Relaxed point defects in Ti2SiC (P63/mmc)

Each is one defect in a periodic cell, named by the atoms that it adds and removes. Nearby atoms may have rearranged, and its site needn't be the most stable one. Unless it was free, the lattice is the bulk crystal's, which may come from another functional.

One interstitial Si atom (C18Si19Ti36), relaxed in r2SCAN with the lattice free:
73
Lattice="4.5872 7.9458 0 4.5875 -7.9459 0 0 0 -12.8515" pbc="T T T"
C 3.109 -5.277 -12.847
C 4.62 -2.62 -12.828
C 0.039 0.004 -12.827
C 3.095 0.025 -12.85
C 6.159 0.018 -12.843
C 1.572 2.667 -12.785
C 4.644 2.671 -12.827
C 3.099 5.308 -12.846
Ti 3.097 -1.737 -11.694
Ti 6.156 -1.736 -11.685
Ti 4.642 0.898 -11.687
Ti 7.679 0.892 -11.685
Ti 6.17 3.549 -11.692
Ti 4.624 6.19 -11.693
Ti 4.622 -4.382 -11.636
Ti 1.564 0.887 -11.638
Ti 3.118 3.55 -11.637
Si 4.551 -6.152 -9.643
Si 3.062 -3.532 -9.643
Si 6.208 -3.449 -9.643
Si 1.61 -0.889 -9.643
Si 7.669 -0.924 -9.643
Si 4.587 -0.817 -9.643
Si 3.132 1.709 -9.643
Si 6.22 1.796 -9.643
Si 4.633 4.477 -9.643
Ti 4.622 -4.382 -7.649
Ti 3.097 -1.737 -7.592
Ti 6.156 -1.736 -7.6
Ti 1.564 0.887 -7.648
Ti 4.642 0.898 -7.599
Ti 7.679 0.892 -7.6
Ti 3.118 3.55 -7.649
Ti 6.17 3.549 -7.593
Ti 4.624 6.19 -7.593
C 4.62 -2.62 -6.458
C 0.039 0.004 -6.458
C 1.572 2.667 -6.501
C 4.644 2.671 -6.459
C 3.109 -5.277 -6.439
C 1.572 -2.63 -6.424
C 3.095 0.025 -6.436
C 6.159 0.018 -6.443
C 3.099 5.308 -6.44
Ti 4.67 -6.167 -5.323
Ti 3.124 -3.509 -5.255
Ti 6.134 -3.547 -5.324
Ti 1.555 -0.847 -5.252
Ti 3.085 1.824 -5.323
Ti 4.625 4.411 -5.256
Ti 7.678 -0.883 -5.23
Ti 4.621 -0.848 -5.228
Ti 6.178 1.784 -5.23
Si 4.487 -4.622 -3.217
Si 5.531 -2.246 -3.217
Si 2.955 -1.712 -3.217
Si 6.166 0.022 -3.217
Si 8.453 0.589 -3.217
Si 1.842 0.902 -3.217
Si 4.515 1.7 -3.217
Si 6.272 3.653 -3.217
Si 2.984 3.809 -3.217
Si 4.673 6.049 -3.217
Ti 3.124 -3.509 -1.179
Ti 7.678 -0.883 -1.204
Ti 1.555 -0.847 -1.182
Ti 4.621 -0.848 -1.207
Ti 6.178 1.784 -1.204
Ti 4.625 4.411 -1.179
Ti 4.67 -6.167 -1.111
Ti 6.134 -3.547 -1.11
Ti 3.085 1.824 -1.111
C 1.572 -2.63 -0.011
